Relaxed structures from a DFT study of these cases:
- MoOCl4 adsorbed on a full inhibitor layer of acetylacetone (enol) (bound by Hacac + OH* → C5H7O2* + H2O; 3.6 per nm²), less one molecule per cell, on amorphous Al2O3 with 7.2 OH per nm²
- the reaction [C5H7O2]* + MoOCl4 → Cl* + [C5H7O2]MoOCl3* at a full inhibitor layer of acetylacetone (enol) (bound by Hacac + OH* → C5H7O2* + H2O; 3.6 per nm²) on amorphous Al2O3 with 7.2 OH per nm²
- the reaction O-H* + MoOCl4 → O-MoOCl3* + HCl at a full inhibitor layer of acetylacetone (enol) (bound by Hacac + OH* → C5H7O2* + H2O; 3.6 per nm²), less one molecule per cell, on amorphous Al2O3 with 7.2 OH per nm²
- the reaction O-H* + MoOCl4 → O-MoOCl3* + HCl at a full inhibitor layer of acetylacetone (enol) (bound by Hacac + OH* → C5H7O2* + H2O; 3.6 per nm²) on amorphous Al2O3 with 7.2 OH per nm²
- MoOCl4 adsorbed on a full inhibitor layer of acetylacetone (enol) (bound by Hacac + OH* → C5H7O2* + H2O; 3.6 per nm²) on amorphous Al2O3 with 7.2 OH per nm²

They can include metastable forms and reference structures, such as a clean host or a free molecule. Learned potentials proposed many of the starting structures, and made any amorphous part.

A slab (Al36C20Cl3H37MoO66), relaxed in r2SCAN+rVV10 with the first 52 atoms held:
163
Lattice="10.3634 0 0 -0.0736 10.699 0 0 0 30" pbc="T T F"
H 0.559 4.656 6
H 9.607 0.713 6.199
H 5.632 10.403 6.731
O 0.467 5.129 6.829
O 9.748 10.666 6.761
H 9.216 6.821 7.071
O 5.081 10.394 7.52
H 5.85 3.325 7.611
H 1.074 0.032 7.696
O 8.667 6.339 7.703
O 9.895 2.857 7.856
O 7.309 9.059 7.923
O 7.394 1.112 8.008
O 5.21 2.731 8.013
O 2.407 3.369 8.13
Al 9.449 4.684 8.081
Al 1.776 5.05 8.104
O 2.843 6.349 8.106
Al 8.641 10.293 8.097
O 1.708 0.529 8.281
Al 1.059 2.227 8.485
Al 5.694 1.061 8.626
O 7.882 4.029 8.639
O 9.609 8.793 8.656
Al 8.473 2.212 8.85
Al 5.698 9.097 8.78
Al 8.071 7.672 8.858
O 3.776 9.044 9.201
Al 3.864 3.176 9.336
O 0.419 4.942 9.326
O 9.387 0.712 9.424
Al 3.141 7.388 9.432
O 4.031 1.361 9.509
O 6.329 7.542 9.528
Al 2.936 10.63 9.5
O 5.972 10.427 9.972
Al 6.879 4.149 10.114
O 0.801 2.328 10.245
O 5.134 4.168 10.174
Al 10.305 8.272 10.16
O 1.593 7.613 10.329
O 9.011 7.104 10.36
O 7.605 2.534 10.503
O 2.728 4.054 10.619
Al 0.226 0.58 10.739
O 4.096 6.629 10.674
Al 0.954 4.024 10.781
O 1.936 10.629 10.955
O 7.274 5.504 11.122
Al 5.875 6.843 11.183
O 9.971 9.604 11.252
Al 4.009 4.947 11.604
Al 5.952 10.142 11.648
Al 8.894 5.919 11.728
O 10.009 4.5 11.936
Al 8.047 1.862 12.092
Al 2.004 7.241 12.058
O 9.764 1.338 12.219
O 6.407 8.468 12.184
O 4.434 10.502 12.508
O 6.944 0.592 12.575
O 2.474 5.627 12.562
O 5.21 6.015 12.61
O 0.279 7.399 12.613
Al 2.612 10.372 12.646
O 4.599 3.582 12.76
Al 10.132 9.121 12.92
O 2.723 8.54 13.03
O 2.42 1.475 13.194
O 7.776 3.17 13.259
Al 0.648 1.337 13.478
O 0.896 10.31 13.503
O 8.564 5.913 13.566
Al 3.557 2.643 13.826
Al 6.083 3.327 13.843
Al 9.388 4.221 13.908
Al 7.096 8.505 13.861
O 8.836 8.538 13.927
Al 5.305 0.215 14.075
Al 2.213 5.297 14.294
Al 5.102 6.154 14.305
Al 9.95 6.942 14.336
O 0.14 2.767 14.358
O 5.084 1.897 14.468
O 0.479 5.387 14.473
H 0.943 3.162 14.797
O 2.629 3.713 14.803
O 6.454 7.194 14.807
O 6.578 9.97 14.796
O 5.995 4.74 14.877
O 3.445 6.573 14.852
Al 2.809 8.308 14.899
O 3.798 9.974 14.934
O 0.949 8.059 15.022
Al 7.466 5.745 15.412
O 8.514 4.291 15.571
H 1.587 10.572 15.713
O 9.453 10.636 15.74
H 0.749 8.328 15.931
H 3.76 10.308 15.858
Al 7.736 0.05 15.968
O 9.083 6.772 16.027
O 7.53 1.713 16.121
H 1.41 1.461 16.41
C 1.313 0.389 16.602
H 5.169 8.866 16.589
H 0.807 5.163 16.7
O 2.665 8.43 16.729
C 10.252 0.056 16.817
Al 8.4 3.021 16.765
H 1.358 6.816 17.007
O 6.798 5.906 17.133
O 10.158 2.931 17.176
C 9.594 6.401 17.201
H 5.245 7.233 17.217
H 2.223 3.363 17.337
C 0.661 6.046 17.326
O 4.29 0.57 17.442
C 4.925 8.248 17.447
H 1.931 0.123 17.454
Cl 4.973 3.399 17.507
O 7.563 9.788 17.471
C 3.471 8.244 17.743
C 9.696 10.558 18.104
C 7.395 6.079 18.241
C 0.354 3.085 18.325
C 1.832 3.141 18.326
C 8.786 6.246 18.304
H 5.509 8.612 18.289
H 0.885 5.803 18.359
C 8.457 9.978 18.382
O 7.893 3.249 18.49
H 2.181 2.15 18.64
Mo 4.73 1.504 18.826
H 0.04 10.644 18.915
C 3.063 8.003 19.03
O 0.709 8.296 18.975
H 2.22 3.842 19.063
O 6.264 0.973 19.254
H 9.276 6.136 19.259
H 5.915 5.15 19.444
C 10.009 3.157 19.518
C 6.574 6.02 19.476
H 5.925 6.897 19.504
C 8.618 3.172 19.553
C 1.747 8.035 19.593
H 3.865 7.859 19.744
C 8.175 9.468 19.748
H 8.818 8.599 19.913
H 7.126 9.213 19.862
Cl 3.221 0.332 20.187
H 0.202 3.19 20.444
H 7.188 6.012 20.374
H 8.457 10.217 20.49
Cl 4.394 3.197 20.591
H 6.972 3.638 20.842
C 7.909 3.086 20.856
H 7.628 2.039 21.012
C 1.676 7.73 21.076
H 2.116 6.751 21.287
H 0.641 7.749 21.413
H 2.254 8.466 21.641
H 8.546 3.4 21.681

A slab (Al36C15Cl4H32MoO65), relaxed in r2SCAN+rVV10 with the first 52 atoms held:
153
Lattice="10.3634 0 0 -0.0736 10.699 0 0 0 30" pbc="T T F"
H 0.559 4.656 6
H 9.607 0.713 6.199
H 5.632 10.403 6.731
O 0.467 5.129 6.829
O 9.748 10.666 6.761
H 9.216 6.821 7.071
O 5.081 10.394 7.52
H 5.85 3.325 7.611
H 1.074 0.032 7.696
O 8.667 6.339 7.703
O 9.895 2.857 7.856
O 7.309 9.059 7.923
O 7.394 1.112 8.008
O 5.21 2.731 8.013
O 2.407 3.369 8.13
Al 9.449 4.684 8.081
Al 1.776 5.05 8.104
O 2.843 6.349 8.106
Al 8.641 10.293 8.097
O 1.708 0.529 8.281
Al 1.059 2.227 8.485
Al 5.694 1.061 8.626
O 7.882 4.029 8.639
O 9.609 8.793 8.656
Al 8.473 2.212 8.85
Al 5.698 9.097 8.78
Al 8.071 7.672 8.858
O 3.776 9.044 9.201
Al 3.864 3.176 9.336
O 0.419 4.942 9.326
O 9.387 0.712 9.424
Al 3.141 7.388 9.432
O 4.031 1.361 9.509
O 6.329 7.542 9.528
Al 2.936 10.63 9.5
O 5.972 10.427 9.972
Al 6.879 4.149 10.114
O 0.801 2.328 10.245
O 5.134 4.168 10.174
Al 10.305 8.272 10.16
O 1.593 7.613 10.329
O 9.011 7.104 10.36
O 7.605 2.534 10.503
O 2.728 4.054 10.619
Al 0.226 0.58 10.739
O 4.096 6.629 10.674
Al 0.954 4.024 10.781
O 1.936 10.629 10.955
O 7.274 5.504 11.122
Al 5.875 6.843 11.183
O 9.971 9.604 11.252
Al 4.009 4.947 11.604
Al 6.007 10.076 11.659
Al 8.979 6.002 11.759
Al 8.098 1.764 12.022
O 10.012 4.433 11.993
Al 1.855 7.24 12.064
O 7.615 0.059 12.214
O 9.842 1.293 12.237
O 6.273 8.367 12.175
O 2.462 5.627 12.527
O 0.136 7.086 12.452
O 5.218 5.911 12.602
O 4.518 10.563 12.591
Al 2.407 10.291 12.665
O 4.427 3.514 12.809
Al 9.253 10.021 12.895
O 2.709 8.495 13.033
O 7.479 2.831 13.219
O 2.256 1.297 13.446
O 0.722 10.149 13.47
O 8.541 5.889 13.579
Al 3.455 2.469 13.8
Al 5.937 3.24 13.809
Al 7.002 8.426 13.81
O 8.737 8.518 13.758
Al 0.352 1.173 13.873
Al 9.62 4.373 13.865
Al 2.204 5.326 14.219
Al 9.943 7.131 14.201
Al 5.086 0.076 14.278
Al 5.11 6.072 14.299
H 0.775 9.059 14.43
O 9.154 0.383 14.499
O 0.042 2.832 14.496
O 0.533 5.526 14.549
O 4.966 1.819 14.573
O 6.555 9.987 14.598
O 2.493 3.645 14.763
O 3.449 6.44 14.847
O 6.414 7.132 14.8
H 1.552 3.28 14.851
O 5.981 4.638 14.862
O 0.941 8.172 14.942
Al 2.768 8.179 14.937
O 3.718 9.841 15.082
Al 7.518 5.644 15.291
O 8.632 4.253 15.432
Al 7.913 0.022 15.716
O 8.997 6.807 15.947
H 3.85 9.72 16.046
Al 9.395 2.83 16.103
O 7.958 1.739 16.311
O 0.429 1.651 16.575
O 3.073 8.235 16.737
H 7.253 2.075 16.876
H 0.897 5.692 16.922
O 8.898 9.823 16.928
O 6.691 5.85 17.008
H 1.07 7.429 17.03
O 6.307 10.517 16.981
H 3.375 7.403 17.106
H 1.784 10.297 17.073
H 2.973 0.958 17.216
C 9.431 6.654 17.172
C 0.52 6.582 17.438
C 2.113 0.464 17.684
C 0.987 1.429 17.703
Cl 3.682 4.005 17.72
O 9.436 3.517 17.829
C 7.19 6.252 18.09
C 8.556 6.53 18.234
C 8.747 9.69 18.195
C 6.346 10.174 18.205
H 0.4 8.98 18.38
H 4.385 9.404 18.418
H 0.72 6.485 18.504
H 2.398 0.14 18.681
H 4.641 0.389 18.887
C 0.601 2.071 18.88
C 10.025 3.1 18.884
C 7.535 9.845 18.862
C 5.046 10.111 18.933
Cl 6.31 2.824 19.033
H 5.263 6.134 18.994
C 9.968 9.378 19.002
H 8.961 6.579 19.234
C 6.282 6.406 19.269
H -0.048 10.31 19.455
H 6.285 7.447 19.599
H 1.095 1.809 19.803
H 9.74 8.692 19.816
Mo 4.278 3.542 19.885
H 7.507 9.648 19.925
H 5.163 9.821 19.975
H 6.63 5.806 20.112
O 3.477 2.134 20.219
C 9.696 3.806 20.16
H 8.622 3.985 20.215
H 10.199 4.776 20.162
Cl 2.823 5.223 20.52
H 10.032 3.248 21.031
Cl 5.421 3.966 21.848

A slab (Al36C15Cl4H32MoO65), relaxed in r2SCAN+rVV10 with the first 52 atoms held:
153
Lattice="10.3634 0 0 -0.0736 10.699 0 0 0 30" pbc="T T F"
H 0.559 4.656 6
H 9.607 0.713 6.199
H 5.632 10.403 6.731
O 0.467 5.129 6.829
O 9.748 10.666 6.761
H 9.216 6.821 7.071
O 5.081 10.394 7.52
H 5.85 3.325 7.611
H 1.074 0.032 7.696
O 8.667 6.339 7.703
O 9.895 2.857 7.856
O 7.309 9.059 7.923
O 7.394 1.112 8.008
O 5.21 2.731 8.013
O 2.407 3.369 8.13
Al 9.449 4.684 8.081
Al 1.776 5.05 8.104
O 2.843 6.349 8.106
Al 8.641 10.293 8.097
O 1.708 0.529 8.281
Al 1.059 2.227 8.485
Al 5.694 1.061 8.626
O 7.882 4.029 8.639
O 9.609 8.793 8.656
Al 8.473 2.212 8.85
Al 5.698 9.097 8.78
Al 8.071 7.672 8.858
O 3.776 9.044 9.201
Al 3.864 3.176 9.336
O 0.419 4.942 9.326
O 9.387 0.712 9.424
Al 3.141 7.388 9.432
O 4.031 1.361 9.509
O 6.329 7.542 9.528
Al 2.936 10.63 9.5
O 5.972 10.427 9.972
Al 6.879 4.149 10.114
O 0.801 2.328 10.245
O 5.134 4.168 10.174
Al 10.305 8.272 10.16
O 1.593 7.613 10.329
O 9.011 7.104 10.36
O 7.605 2.534 10.503
O 2.728 4.054 10.619
Al 0.226 0.58 10.739
O 4.096 6.629 10.674
Al 0.954 4.024 10.781
O 1.936 10.629 10.955
O 7.274 5.504 11.122
Al 5.875 6.843 11.183
O 9.971 9.604 11.252
Al 4.009 4.947 11.604
Al 5.899 10.11 11.637
Al 8.885 5.952 11.721
O 10.021 4.572 11.91
Al 8.025 1.827 12.084
Al 2.001 7.264 12.07
O 9.709 1.264 12.218
O 6.427 8.445 12.198
O 4.395 10.485 12.498
O 6.833 0.62 12.553
O 2.5 5.651 12.553
O 5.228 5.991 12.622
O 0.264 7.398 12.606
O 4.558 3.537 12.727
Al 2.549 10.403 12.686
Al 10.101 9.105 12.895
O 2.714 8.546 13.064
O 7.733 3.163 13.19
O 2.374 1.363 13.389
O 8.611 5.914 13.589
O 0.832 10.235 13.582
Al 6.06 3.302 13.741
Al 0.295 1.194 13.771
Al 3.541 2.565 13.82
Al 9.579 4.305 13.773
Al 7.128 8.459 13.884
Al 5.408 0.217 14
O 0.364 2.953 14.01
O 8.883 8.52 14.011
Al 2.306 5.313 14.281
Al 5.172 6.122 14.332
Al 10.012 6.983 14.372
O 5.118 1.886 14.476
H 1.21 3.233 14.47
O 0.587 5.479 14.483
O 6.734 9.991 14.696
O 2.732 3.738 14.804
O 6.54 7.123 14.847
O 6.052 4.664 14.853
O 3.515 6.556 14.869
Al 2.901 8.314 14.926
O 4.049 9.864 14.938
O 9.298 1.032 15.038
O 1.003 8.061 15.12
Al 7.576 5.564 15.34
O 8.743 4.127 15.441
H 0.638 8.795 15.633
Al 7.96 0.039 15.847
H 4.223 9.86 15.894
Al 9.091 2.548 16.135
O 9.122 6.638 16.064
O 7.432 1.726 16.297
O 0.564 2.341 16.518
H 2.407 0.457 16.715
O 3.069 8.518 16.725
H 3.139 2.055 16.83
H 1.325 6.756 16.8
O 9.189 9.844 16.829
H 0.954 5.037 16.908
H 6.784 1.919 16.975
O 6.85 5.687 17.098
C 9.644 6.23 17.198
H 3.134 7.685 17.196
O 6.598 10.175 17.212
C 0.739 6.021 17.342
C 2.509 1.335 17.361
C 1.157 1.927 17.564
H 0.882 8.777 17.869
O 8.89 2.865 18.016
C 9.183 9.384 18.033
C 7.456 5.772 18.2
H 2.983 1.03 18.292
C 8.846 5.943 18.287
C 6.757 9.579 18.317
H 1.012 5.997 18.396
Cl 3.442 4.583 18.518
H 4.751 8.915 18.452
C 0.157 9.085 18.624
C 0.564 2.007 18.832
C 8.028 9.206 18.79
C 9.631 2.509 18.992
C 5.526 9.306 19.118
H 0.539 10.018 19.052
H 9.33 5.781 19.239
H 5.708 6.15 19.339
C 6.651 5.616 19.446
H 0.096 8.347 19.423
H 5.143 10.249 19.519
H 6.411 4.556 19.568
H 1.106 1.656 19.7
H 8.116 8.757 19.769
H 5.711 8.627 19.949
Cl 4.823 2.264 20.141
H 7.185 5.96 20.33
H 8.149 1.99 20.418
C 9.032 2.632 20.357
H 8.689 3.657 20.509
Mo 3.309 3.942 20.702
Cl 1.295 5.063 20.857
H 9.735 2.366 21.144
O 4.3 4.967 21.537
Cl 2.445 2.433 22.21

A slab (Al36C15Cl4H32MoO65), relaxed in r2SCAN+rVV10 with the first 52 atoms held:
153
Lattice="10.3634 0 0 -0.0736 10.699 0 0 0 30" pbc="T T F"
H 0.559 4.656 6
H 9.607 0.713 6.199
H 5.632 10.403 6.731
O 0.467 5.129 6.829
O 9.748 10.666 6.761
H 9.216 6.821 7.071
O 5.081 10.394 7.52
H 5.85 3.325 7.611
H 1.074 0.032 7.696
O 8.667 6.339 7.703
O 9.895 2.857 7.856
O 7.309 9.059 7.923
O 7.394 1.112 8.008
O 5.21 2.731 8.013
O 2.407 3.369 8.13
Al 9.449 4.684 8.081
Al 1.776 5.05 8.104
O 2.843 6.349 8.106
Al 8.641 10.293 8.097
O 1.708 0.529 8.281
Al 1.059 2.227 8.485
Al 5.694 1.061 8.626
O 7.882 4.029 8.639
O 9.609 8.793 8.656
Al 8.473 2.212 8.85
Al 5.698 9.097 8.78
Al 8.071 7.672 8.858
O 3.776 9.044 9.201
Al 3.864 3.176 9.336
O 0.419 4.942 9.326
O 9.387 0.712 9.424
Al 3.141 7.388 9.432
O 4.031 1.361 9.509
O 6.329 7.542 9.528
Al 2.936 10.63 9.5
O 5.972 10.427 9.972
Al 6.879 4.149 10.114
O 0.801 2.328 10.245
O 5.134 4.168 10.174
Al 10.305 8.272 10.16
O 1.593 7.613 10.329
O 9.011 7.104 10.36
O 7.605 2.534 10.503
O 2.728 4.054 10.619
Al 0.226 0.58 10.739
O 4.096 6.629 10.674
Al 0.954 4.024 10.781
O 1.936 10.629 10.955
O 7.274 5.504 11.122
Al 5.875 6.843 11.183
O 9.971 9.604 11.252
Al 4.009 4.947 11.604
Al 5.899 10.111 11.637
Al 8.885 5.951 11.72
O 10.021 4.572 11.911
Al 8.026 1.827 12.083
Al 2.003 7.264 12.069
O 9.711 1.265 12.219
O 6.427 8.445 12.199
O 4.395 10.487 12.498
O 6.836 0.618 12.552
O 2.499 5.65 12.553
O 5.228 5.991 12.622
O 0.265 7.398 12.606
O 4.557 3.536 12.727
Al 2.551 10.403 12.686
Al 10.102 9.107 12.895
O 2.715 8.547 13.062
O 7.732 3.162 13.19
O 2.374 1.364 13.389
O 8.613 5.915 13.589
O 0.832 10.236 13.582
Al 6.059 3.303 13.737
Al 0.3 1.197 13.771
Al 3.542 2.565 13.821
Al 9.581 4.304 13.774
Al 7.129 8.459 13.884
Al 5.409 0.217 14.001
O 0.366 2.954 14.015
O 8.883 8.521 14.011
Al 2.307 5.314 14.283
Al 5.171 6.122 14.331
Al 10.015 6.984 14.368
O 5.122 1.887 14.476
H 1.215 3.235 14.471
O 0.587 5.48 14.486
O 6.738 9.993 14.698
O 2.731 3.738 14.802
O 6.541 7.123 14.848
O 6.052 4.665 14.85
O 3.515 6.558 14.867
Al 2.902 8.315 14.925
O 4.052 9.865 14.937
O 9.3 1.035 15.04
O 1.003 8.063 15.116
Al 7.575 5.562 15.336
O 8.741 4.127 15.44
H 0.64 8.796 15.632
Al 7.969 0.036 15.846
H 4.219 9.861 15.894
Al 9.095 2.553 16.145
O 9.123 6.641 16.063
O 7.45 1.713 16.333
O 0.562 2.333 16.527
O 3.068 8.521 16.722
H 2.415 0.455 16.768
H 3.131 2.064 16.847
H 1.32 6.786 16.81
O 9.202 9.833 16.824
H 0.961 5.066 16.92
H 6.8 1.909 17.01
O 6.853 5.681 17.096
C 9.644 6.247 17.2
H 3.143 7.692 17.198
O 6.61 10.15 17.211
C 2.508 1.349 17.393
C 0.738 6.049 17.352
C 1.153 1.936 17.582
H 0.917 8.813 17.878
O 8.897 2.915 18.021
C 9.203 9.376 18.028
C 7.45 5.777 18.2
H 2.985 1.075 18.332
C 8.841 5.964 18.29
C 6.77 9.555 18.315
H 1.009 6.024 18.406
Cl 3.45 4.584 18.522
H 4.763 8.899 18.468
C 0.178 9.106 18.626
C 0.555 2.031 18.846
C 8.046 9.182 18.783
C 9.628 2.553 19.002
C 5.544 9.292 19.125
H 0.534 10.05 19.055
H 9.324 5.814 19.246
H 5.705 6.162 19.341
C 6.646 5.622 19.444
H 0.13 8.37 19.429
H 5.17 10.243 19.517
H 6.394 4.564 19.561
H 1.096 1.695 19.721
H 8.14 8.743 19.766
H 5.73 8.621 19.961
Cl 4.847 2.27 20.162
H 7.183 5.957 20.33
H 8.142 2.052 20.431
C 9.029 2.688 20.364
H 8.692 3.716 20.51
Mo 3.324 3.956 20.727
Cl 1.297 5.087 20.862
H 9.731 2.426 21.153
O 4.313 4.981 21.564
Cl 2.433 2.438 22.215

A slab (Al36C15H32O64), relaxed in r2SCAN+rVV10 with the first 52 atoms held:
147
Lattice="10.3634 0 0 -0.0736 10.699 0 0 0 30" pbc="T T F"
H 0.559 4.656 6
H 9.607 0.713 6.199
H 5.632 10.403 6.731
O 0.467 5.129 6.829
O 9.748 10.666 6.761
H 9.216 6.821 7.071
O 5.081 10.394 7.52
H 5.85 3.325 7.611
H 1.074 0.032 7.696
O 8.667 6.339 7.703
O 9.895 2.857 7.856
O 7.309 9.059 7.923
O 7.394 1.112 8.008
O 5.21 2.731 8.013
O 2.407 3.369 8.13
Al 9.449 4.684 8.081
Al 1.776 5.05 8.104
O 2.843 6.349 8.106
Al 8.641 10.293 8.097
O 1.708 0.529 8.281
Al 1.059 2.227 8.485
Al 5.694 1.061 8.626
O 7.882 4.029 8.639
O 9.609 8.793 8.656
Al 8.473 2.212 8.85
Al 5.698 9.097 8.78
Al 8.071 7.672 8.858
O 3.776 9.044 9.201
Al 3.864 3.176 9.336
O 0.419 4.942 9.326
O 9.387 0.712 9.424
Al 3.141 7.388 9.432
O 4.031 1.361 9.509
O 6.329 7.542 9.528
Al 2.936 10.63 9.5
O 5.972 10.427 9.972
Al 6.879 4.149 10.114
O 0.801 2.328 10.245
O 5.134 4.168 10.174
Al 10.305 8.272 10.16
O 1.593 7.613 10.329
O 9.011 7.104 10.36
O 7.605 2.534 10.503
O 2.728 4.054 10.619
Al 0.226 0.58 10.739
O 4.096 6.629 10.674
Al 0.954 4.024 10.781
O 1.936 10.629 10.955
O 7.274 5.504 11.122
Al 5.875 6.843 11.183
O 9.971 9.604 11.252
Al 4.009 4.947 11.604
Al 5.901 10.114 11.638
Al 8.884 5.951 11.722
O 10.024 4.573 11.916
Al 8.029 1.83 12.084
Al 2.004 7.264 12.07
O 9.714 1.264 12.225
O 6.43 8.445 12.193
O 4.393 10.484 12.499
O 6.834 0.624 12.556
O 2.496 5.649 12.552
O 5.228 5.988 12.619
O 0.267 7.4 12.616
O 4.557 3.532 12.721
Al 2.548 10.396 12.686
Al 10.098 9.104 12.894
O 2.718 8.541 13.068
O 7.736 3.165 13.189
O 2.356 1.367 13.381
O 8.615 5.92 13.594
O 0.837 10.226 13.579
Al 6.058 3.292 13.74
Al 0.32 1.194 13.768
Al 3.532 2.566 13.806
Al 9.582 4.309 13.779
Al 7.128 8.451 13.877
Al 5.398 0.214 14.004
O 0.361 2.954 14.031
O 8.883 8.524 14.017
Al 2.306 5.318 14.279
Al 5.17 6.114 14.323
Al 10.016 6.989 14.388
O 5.094 1.882 14.47
H 1.205 3.24 14.487
O 0.59 5.484 14.497
O 6.721 9.975 14.689
O 2.733 3.742 14.798
O 6.048 4.657 14.85
O 6.538 7.117 14.838
O 3.517 6.555 14.871
Al 2.897 8.314 14.934
O 4.022 9.882 14.941
O 9.355 1.021 15.072
O 1.004 8.066 15.141
Al 7.574 5.567 15.328
O 8.739 4.14 15.442
H 0.635 8.819 15.624
Al 7.951 0.052 15.811
H 4.184 9.879 15.9
O 7.367 1.761 16.083
Al 9.057 2.547 16.113
O 9.119 6.636 16.085
O 0.515 2.509 16.61
H 6.67 1.966 16.707
O 3.087 8.495 16.74
O 9.13 9.833 16.831
H 3.028 2.806 16.945
H 0.985 5.15 16.866
H 1.29 6.878 16.963
O 6.825 5.688 17.073
H 2.744 1.089 17.178
C 9.616 6.236 17.234
H 3.307 7.657 17.15
O 6.568 10.302 17.206
C 0.718 6.066 17.405
C 2.586 2.077 17.628
C 1.115 2.323 17.714
H 0.797 8.788 17.931
O 8.686 2.697 17.985
C 9.12 9.468 18.065
C 7.41 5.761 18.186
C 8.796 5.93 18.304
C 6.716 9.777 18.348
H 0.966 5.944 18.459
H 4.692 9.171 18.545
H 3.068 2.101 18.604
C 0.096 9.185 18.665
C 7.968 9.386 18.842
C 0.443 2.331 18.945
C 9.429 2.525 19.008
H 0.511 10.143 19
C 5.472 9.622 19.167
H 6.019 4.659 19.346
H 9.262 5.758 19.264
C 6.542 5.616 19.397
H 5.779 6.398 19.372
H 5.108 10.615 19.448
H 0.027 8.523 19.527
H 8.045 8.997 19.848
H 1 2.177 19.857
H 5.635 9.038 20.071
H 7.969 1.729 20.324
C 8.72 2.524 20.329
H 7.101 5.689 20.328
H 8.187 3.468 20.453
H 9.399 2.374 21.166

A slab (Al36C15H32O64), relaxed in r2SCAN+rVV10 with the first 52 atoms held:
147
Lattice="10.3634 0 0 -0.0736 10.699 0 0 0 30" pbc="T T F"
H 0.559 4.656 6
H 9.607 0.713 6.199
H 5.632 10.403 6.731
O 0.467 5.129 6.829
O 9.748 10.666 6.761
H 9.216 6.821 7.071
O 5.081 10.394 7.52
H 5.85 3.325 7.611
H 1.074 0.032 7.696
O 8.667 6.339 7.703
O 9.895 2.857 7.856
O 7.309 9.059 7.923
O 7.394 1.112 8.008
O 5.21 2.731 8.013
O 2.407 3.369 8.13
Al 9.449 4.684 8.081
Al 1.776 5.05 8.104
O 2.843 6.349 8.106
Al 8.641 10.293 8.097
O 1.708 0.529 8.281
Al 1.059 2.227 8.485
Al 5.694 1.061 8.626
O 7.882 4.029 8.639
O 9.609 8.793 8.656
Al 8.473 2.212 8.85
Al 5.698 9.097 8.78
Al 8.071 7.672 8.858
O 3.776 9.044 9.201
Al 3.864 3.176 9.336
O 0.419 4.942 9.326
O 9.387 0.712 9.424
Al 3.141 7.388 9.432
O 4.031 1.361 9.509
O 6.329 7.542 9.528
Al 2.936 10.63 9.5
O 5.972 10.427 9.972
Al 6.879 4.149 10.114
O 0.801 2.328 10.245
O 5.134 4.168 10.174
Al 10.305 8.272 10.16
O 1.593 7.613 10.329
O 9.011 7.104 10.36
O 7.605 2.534 10.503
O 2.728 4.054 10.619
Al 0.226 0.58 10.739
O 4.096 6.629 10.674
Al 0.954 4.024 10.781
O 1.936 10.629 10.955
O 7.274 5.504 11.122
Al 5.875 6.843 11.183
O 9.971 9.604 11.252
Al 4.009 4.947 11.604
Al 5.89 10.104 11.629
Al 8.89 5.949 11.72
O 10.017 4.561 11.91
Al 8.028 1.827 12.079
Al 2.009 7.267 12.069
O 9.708 1.26 12.227
O 6.428 8.447 12.194
O 6.821 0.628 12.538
O 4.391 10.498 12.493
O 2.509 5.659 12.564
O 5.228 5.994 12.626
O 0.263 7.374 12.591
O 4.566 3.527 12.718
Al 2.548 10.407 12.673
Al 10.114 9.085 12.896
O 2.707 8.562 13.065
O 7.743 3.156 13.196
O 2.39 1.347 13.427
O 8.607 5.898 13.593
O 0.834 10.23 13.571
Al 6.064 3.308 13.736
Al 0.301 1.182 13.781
Al 3.552 2.567 13.822
Al 9.57 4.282 13.774
Al 7.14 8.45 13.874
Al 5.462 0.225 13.965
O 0.37 2.939 14.014
O 8.891 8.495 14.002
Al 2.307 5.334 14.295
Al 5.167 6.137 14.334
Al 10.007 6.955 14.367
O 5.127 1.879 14.476
H 1.206 3.235 14.472
O 0.58 5.448 14.484
O 6.801 10.003 14.66
O 2.757 3.758 14.8
O 6.046 4.669 14.849
O 3.514 6.59 14.895
O 6.544 7.129 14.854
Al 2.881 8.334 14.933
O 4.247 9.712 14.926
O 9.352 1.025 15.092
O 0.991 8.009 15.071
Al 7.577 5.561 15.338
O 8.732 4.116 15.449
H 0.692 8.655 15.723
Al 7.976 0.037 15.839
H 4.659 9.632 15.799
O 9.13 6.624 16.082
O 7.41 1.714 16.235
Al 9.078 2.544 16.153
O 0.542 2.491 16.598
O 2.756 8.647 16.716
H 1.036 5.224 16.834
H 6.72 1.92 16.866
O 9.118 9.864 16.915
H 2.816 1.24 16.958
H 3.085 2.961 16.982
H 1.33 6.945 17.037
H 3.062 9.492 17.045
O 6.846 5.666 17.086
C 9.64 6.25 17.234
O 6.498 10.149 17.155
C 0.745 6.108 17.413
C 2.652 2.139 17.562
C 1.181 2.37 17.689
O 8.765 2.772 18.039
H 0.746 8.813 18.091
C 9.062 9.469 18.138
C 7.442 5.735 18.195
C 8.824 5.936 18.306
C 6.627 9.605 18.291
H 4.774 8.578 18.428
H 3.144 2.037 18.528
H 0.979 5.934 18.462
C 0.019 9.227 18.792
C 0.555 2.447 18.938
C 7.878 9.306 18.85
C 9.544 2.66 19.039
C 5.361 9.283 19.026
H 0.413 10.204 19.101
H 4.757 10.189 19.121
H 9.294 5.775 19.266
H 6.102 4.576 19.363
C 6.593 5.551 19.415
H 5.802 6.303 19.402
H 10.294 8.595 19.675
H 1.144 2.347 19.839
H 7.927 8.897 19.849
H 5.545 8.865 20.014
H 7.836 2.879 20.306
H 7.163 5.631 20.339
C 8.912 2.758 20.401
H 9.126 1.858 20.982
H 9.326 3.604 20.954
